Relaxed point defects in Li7Sr2CuN4 (Imm2)

Each is one defect in a periodic cell, named by the atoms that it adds and removes. Nearby atoms may have rearranged, and its site needn't be the most stable one. Unless it was free, the lattice is the bulk crystal's, which may come from another functional.

One N vacancy (Cu9Li63N35Sr18), relaxed in r2SCAN:
125
Lattice="11.1166 0 0 0 11.4359 0 -16.6749 -17.1538 13.5567" pbc="T T T"
N 0 1.906 0.07
N 3.709 1.906 0.063
N 7.407 1.906 0.063
N 0 5.72 0.07
N 3.721 5.704 0.051
N 7.396 5.704 0.051
N 0 9.528 0.07
N 3.721 9.544 0.051
N 7.396 9.544 0.051
Sr 5.558 -1.731 1.821
Sr 5.558 5.543 1.821
Sr -1.859 -1.904 1.94
Sr 1.859 -1.904 1.94
Sr -1.853 1.906 1.943
Sr 1.853 1.906 1.943
Sr 5.558 1.906 1.932
Sr -1.859 5.716 1.94
Sr 1.859 5.716 1.94
N -1.876 -3.812 3.75
N 1.876 -3.812 3.75
N -1.853 -0.001 3.755
N 1.853 -0.001 3.755
N 5.558 0.02 3.772
N -1.853 3.813 3.755
N 1.853 3.813 3.755
N 5.558 3.792 3.772
Li 0 -3.812 3.964
Li -3.699 0.018 3.981
Li 0 -0.003 3.955
Li 3.699 0.018 3.981
Li -3.699 3.794 3.981
Li 0 3.815 3.955
Li 3.699 3.794 3.981
Li -3.693 -3.812 4.067
Li 3.693 -3.812 4.067
Li -1.86 -5.724 4.698
Li 1.86 -5.724 4.698
Li -1.86 -1.9 4.698
Li 1.86 -1.9 4.698
Li -5.558 1.906 4.696
Li -1.842 1.906 4.701
Li 1.842 1.906 4.701
Li -5.558 -5.908 4.793
Li -5.558 -1.716 4.793
Li -1.839 -3.812 5.877
Li 1.839 -3.812 5.877
Li -1.844 0.002 5.867
Li 1.844 0.002 5.867
Li -5.558 0.075 5.941
Li -5.558 3.737 5.941
Li -1.844 3.81 5.867
Li 1.844 3.81 5.867
Li -5.558 -3.812 6.08
Cu -7.413 -5.686 6.719
Cu -3.704 -5.686 6.719
Cu 0 -5.702 6.733
Cu -7.413 -1.938 6.719
Cu -3.704 -1.938 6.719
Cu 0 -1.922 6.733
N -5.558 -5.739 6.844
N -1.853 -5.72 6.825
N 1.853 -5.72 6.825
N -5.558 -1.885 6.844
N -1.853 -1.904 6.825
N 1.853 -1.904 6.825
Cu -7.415 1.906 6.759
Cu -3.702 1.906 6.759
N -1.852 1.906 6.824
Cu 0 1.906 6.752
N 1.852 1.906 6.824
N -5.558 1.906 6.861
Sr -9.261 -7.621 8.699
Sr -5.558 -7.622 8.735
Sr -1.856 -7.621 8.699
Sr -9.263 -3.812 8.707
Sr -1.854 -3.812 8.707
Sr -9.261 -0.003 8.699
Sr -5.558 -0.002 8.735
Sr -1.856 -0.003 8.699
Sr -5.558 -3.812 8.781
N -11.117 -11.434 10.553
N -7.41 -11.437 10.575
N -3.707 -11.437 10.575
Li -11.117 -9.53 10.645
N -11.117 -7.626 10.553
N -7.41 -7.623 10.575
N -3.707 -7.623 10.575
N -11.117 -3.812 10.565
N -7.409 -3.812 10.583
N -3.708 -3.812 10.583
Li -11.117 -13.341 10.674
Li -7.416 -13.341 10.701
Li -3.701 -13.341 10.701
Li -7.41 -9.53 10.683
Li -3.707 -9.53 10.683
Li -11.117 -5.719 10.674
Li -7.416 -5.719 10.701
Li -3.701 -5.719 10.701
Li -12.977 -11.43 11.498
Li -9.256 -11.43 11.498
Li -5.558 -11.438 11.527
Li -12.977 -7.63 11.498
Li -9.256 -7.63 11.498
Li -5.558 -7.622 11.527
Li -12.967 -3.812 11.509
Li -9.266 -3.812 11.509
Li -5.558 -3.812 11.552
Li -11.117 -11.427 12.635
Li -11.117 -7.633 12.635
Li -14.823 -15.248 12.701
Li -11.117 -15.248 12.691
Li -7.411 -15.248 12.701
Li -14.823 -11.427 12.696
Li -7.411 -11.427 12.696
Li -14.823 -7.633 12.696
Li -7.411 -7.633 12.696
Li -13.001 -13.352 13.477
Li -9.233 -13.352 13.477
Li -5.558 -13.34 13.54
Li -12.945 -9.53 13.54
Li -9.288 -9.53 13.54
Li -5.558 -9.53 13.537
Li -13.001 -5.708 13.477
Li -9.233 -5.708 13.477
Li -5.558 -5.72 13.54
